Relaxed structures from a DFT study of N on Si's site next to S on Si's site in Si (Fd-3m)

They can include metastable forms, forms that only their symmetry keeps from distorting, and reference structures, such as a clean host or a free molecule. Many lattices were held, and may come from another functional. Learned potentials proposed many of the starting structures, and made any amorphous part.

A supercell with the defect (1 N, 1 S and 62 Si atoms, charge +1), relaxed in r2SCAN:
64
Lattice="10.8884 0 0 0 0 10.8885 0 -10.8885 0" pbc="T T T"
Si 3.529 -1.915 0.322
Si 0.683 -10.208 0.677
Si 3.447 -7.535 0.664
Si 8.899 -7.434 0.729
Si 0.693 -4.751 0.674
Si 6.125 -4.761 0.677
Si 8.798 -1.997 0.665
S 6.256 -10.077 0.817
Si 4.765 -3.298 1.898
Si 2.146 -0.679 1.898
Si 2.07 -6.14 2.02
Si 10.193 -3.375 2.02
Si 4.84 -8.791 2.113
Si 10.255 -8.827 2.055
Si 7.506 -6.078 2.055
Si 7.542 -0.604 2.114
Si 3.418 -4.724 3.334
Si 0.72 -2.026 3.334
Si 3.437 -10.238 3.365
Si 0.715 -7.471 3.418
Si 8.861 -4.729 3.418
Si 6.094 -2.007 3.365
Si 8.898 -10.145 3.457
Si 6.187 -7.435 3.456
Si 2.023 -3.421 4.71
Si 2.069 -8.863 4.75
Si 7.507 -8.825 4.817
Si 4.75 -6.108 4.775
Si 10.21 -6.122 4.763
Si 7.47 -3.375 4.75
Si 4.754 -0.69 4.775
Si 10.224 -0.695 4.775
Si 0.691 -10.216 6.14
Si 6.122 -10.21 6.131
Si 0.674 -4.77 6.116
Si 6.117 -4.753 6.14
Si 3.364 -2.08 6.089
Si 3.416 -7.553 6.168
Si 8.867 -7.466 6.167
Si 8.779 -2.028 6.168
Si 10.202 -8.86 7.517
Si 2.024 -6.17 7.466
Si 7.473 -6.131 7.517
Si 4.709 -3.413 7.48
Si 10.163 -3.42 7.466
Si 2.031 -0.735 7.481
Si 4.753 -8.98 7.584
Si 7.353 -0.692 7.584
Si 3.368 -4.807 8.822
Si 0.636 -2.075 8.822
Si 8.802 -10.235 8.883
Si 0.731 -7.55 8.866
Si 6.097 -7.53 8.883
Si 8.783 -4.713 8.866
Si 3.523 -10.571 8.968
Si 5.761 -1.921 8.968
N 4.405 -1.038 9.834
Si 2.152 -8.984 10.205
Si 4.76 -6.122 10.203
Si 10.227 -6.106 10.191
Si 2.035 -3.409 10.161
Si 7.348 -3.292 10.205
Si 10.21 -0.683 10.203
Si 7.544 -8.788 10.276

A supercell with the defect (1 N, 1 S and 62 Si atoms, charge +1), relaxed in HSE06:
64
Lattice="10.8884 0 0 0 0 10.8885 0 -10.8885 0" pbc="T T T"
Si 3.529 -1.915 0.316
Si 0.683 -10.208 0.677
Si 3.448 -7.536 0.662
Si 8.902 -7.431 0.732
Si 0.694 -4.751 0.674
Si 6.124 -4.762 0.677
Si 8.796 -1.997 0.662
S 6.267 -10.067 0.827
Si 4.764 -3.298 1.896
Si 2.146 -0.681 1.896
Si 2.071 -6.14 2.019
Si 10.193 -3.373 2.018
Si 4.844 -8.79 2.113
Si 10.257 -8.826 2.056
Si 7.506 -6.076 2.056
Si 7.543 -0.6 2.113
Si 3.419 -4.724 3.333
Si 0.721 -2.025 3.333
Si 3.438 -10.239 3.363
Si 0.716 -7.471 3.418
Si 8.862 -4.727 3.418
Si 6.093 -2.006 3.363
Si 8.9 -10.145 3.459
Si 6.188 -7.433 3.459
Si 2.071 -8.864 4.749
Si 2.022 -3.422 4.708
Si 7.469 -3.373 4.749
Si 7.508 -8.825 4.818
Si 4.749 -6.107 4.776
Si 10.211 -6.122 4.763
Si 4.754 -0.69 4.775
Si 10.226 -0.695 4.777
Si 0.692 -10.215 6.14
Si 6.122 -10.211 6.131
Si 0.673 -4.771 6.116
Si 6.117 -4.753 6.14
Si 3.362 -2.081 6.087
Si 3.417 -7.555 6.169
Si 8.867 -7.466 6.167
Si 8.778 -2.027 6.169
Si 10.201 -8.861 7.517
Si 2.024 -6.172 7.465
Si 7.472 -6.131 7.517
Si 4.707 -3.414 7.479
Si 10.161 -3.421 7.465
Si 2.03 -0.736 7.479
Si 4.753 -8.982 7.585
Si 7.35 -0.692 7.585
Si 3.367 -4.809 8.82
Si 0.634 -2.077 8.82
Si 8.801 -10.235 8.884
Si 0.731 -7.552 8.867
Si 6.097 -7.531 8.884
Si 8.781 -4.713 8.867
Si 3.523 -10.577 8.969
Si 5.755 -1.921 8.969
N 4.407 -1.037 9.837
Si 2.152 -8.987 10.205
Si 4.76 -6.121 10.202
Si 10.228 -6.105 10.191
Si 2.035 -3.409 10.159
Si 7.346 -3.292 10.204
Si 10.211 -0.683 10.202
Si 7.547 -8.785 10.28

A supercell with the defect (1 N, 1 S and 62 Si atoms, charge +1), relaxed in PBEsol:
64
Lattice="10.8884 0 0 0 0 10.8885 0 -10.8885 0" pbc="T T T"
Si 3.531 -1.914 0.318
Si 0.684 -10.206 0.674
Si 3.453 -7.539 0.666
Si 8.902 -7.431 0.734
Si 0.692 -4.753 0.676
Si 6.127 -4.761 0.674
Si 8.793 -1.992 0.666
S 6.245 -10.089 0.809
Si 4.764 -3.295 1.892
Si 2.15 -0.681 1.892
Si 2.073 -6.142 2.018
Si 10.19 -3.372 2.018
Si 4.848 -8.793 2.116
Si 10.26 -8.826 2.056
Si 7.507 -6.073 2.056
Si 7.541 -0.597 2.117
Si 3.421 -4.722 3.327
Si 0.722 -2.023 3.327
Si 3.438 -10.241 3.363
Si 0.719 -7.469 3.42
Si 8.863 -4.725 3.42
Si 6.092 -2.006 3.363
Si 8.901 -10.139 3.46
Si 6.194 -7.432 3.46
Si 2.072 -8.865 4.749
Si 2.021 -3.423 4.704
Si 7.468 -3.372 4.749
Si 7.511 -8.822 4.826
Si 4.746 -6.108 4.773
Si 10.21 -6.122 4.763
Si 4.752 -0.692 4.779
Si 10.224 -0.698 4.774
Si 0.689 -10.214 6.139
Si 6.122 -10.211 6.131
Si 0.675 -4.769 6.115
Si 6.118 -4.755 6.139
Si 3.36 -2.083 6.089
Si 3.418 -7.557 6.169
Si 8.871 -7.461 6.174
Si 8.776 -2.026 6.169
Si 10.202 -8.861 7.522
Si 2.023 -6.172 7.463
Si 7.472 -6.131 7.522
Si 4.707 -3.416 7.48
Si 10.161 -3.422 7.463
Si 2.028 -0.736 7.481
Si 4.748 -8.983 7.587
Si 7.35 -0.697 7.587
Si 3.366 -4.811 8.822
Si 0.632 -2.077 8.822
Si 8.797 -10.235 8.885
Si 0.735 -7.552 8.869
Si 6.096 -7.535 8.885
Si 8.78 -4.709 8.869
Si 3.522 -10.573 8.967
Si 5.759 -1.922 8.967
N 4.409 -1.035 9.833
Si 2.159 -8.986 10.201
Si 4.761 -6.122 10.203
Si 10.228 -6.105 10.187
Si 2.034 -3.409 10.162
Si 7.346 -3.285 10.201
Si 10.21 -0.683 10.203
Si 7.543 -8.789 10.285

A supercell with the defect (1 N, 1 S and 62 Si atoms, charge +1), relaxed in RPBE:
64
Lattice="10.8884 0 0 0 0 10.8885 0 -10.8885 0" pbc="T T T"
Si 3.527 -1.917 0.327
Si 0.684 -10.207 0.676
Si 3.448 -7.536 0.664
Si 8.901 -7.431 0.73
Si 0.692 -4.752 0.676
Si 6.126 -4.76 0.676
Si 8.796 -1.996 0.665
S 6.248 -10.085 0.811
Si 4.763 -3.298 1.898
Si 2.147 -0.682 1.898
Si 2.072 -6.141 2.019
Si 10.192 -3.373 2.019
Si 4.841 -8.79 2.116
Si 10.257 -8.826 2.055
Si 7.506 -6.075 2.055
Si 7.543 -0.604 2.117
Si 3.421 -4.723 3.331
Si 0.721 -2.023 3.331
Si 3.436 -10.239 3.365
Si 0.717 -7.47 3.418
Si 8.863 -4.727 3.419
Si 6.093 -2.008 3.365
Si 8.9 -10.143 3.459
Si 6.19 -7.432 3.458
Si 2.071 -8.864 4.75
Si 2.021 -3.423 4.707
Si 7.469 -3.373 4.75
Si 7.507 -8.825 4.821
Si 4.747 -6.108 4.774
Si 10.21 -6.123 4.764
Si 4.753 -0.691 4.778
Si 10.225 -0.697 4.775
Si 0.689 -10.214 6.139
Si 6.122 -10.211 6.132
Si 0.674 -4.77 6.116
Si 6.119 -4.755 6.138
Si 3.361 -2.082 6.089
Si 3.418 -7.554 6.167
Si 8.868 -7.465 6.17
Si 8.779 -2.026 6.168
Si 10.201 -8.861 7.52
Si 2.023 -6.171 7.465
Si 7.472 -6.131 7.52
Si 4.71 -3.416 7.479
Si 10.162 -3.421 7.465
Si 2.028 -0.734 7.479
Si 4.749 -8.979 7.584
Si 7.353 -0.696 7.585
Si 3.368 -4.809 8.822
Si 0.634 -2.076 8.822
Si 8.801 -10.236 8.883
Si 0.732 -7.551 8.868
Si 6.096 -7.531 8.883
Si 8.782 -4.711 8.868
Si 3.52 -10.565 8.964
Si 5.767 -1.924 8.965
N 4.415 -1.028 9.841
Si 2.154 -8.983 10.202
Si 4.761 -6.121 10.204
Si 10.228 -6.105 10.187
Si 2.033 -3.41 10.163
Si 7.349 -3.29 10.201
Si 10.211 -0.683 10.204
Si 7.544 -8.788 10.278
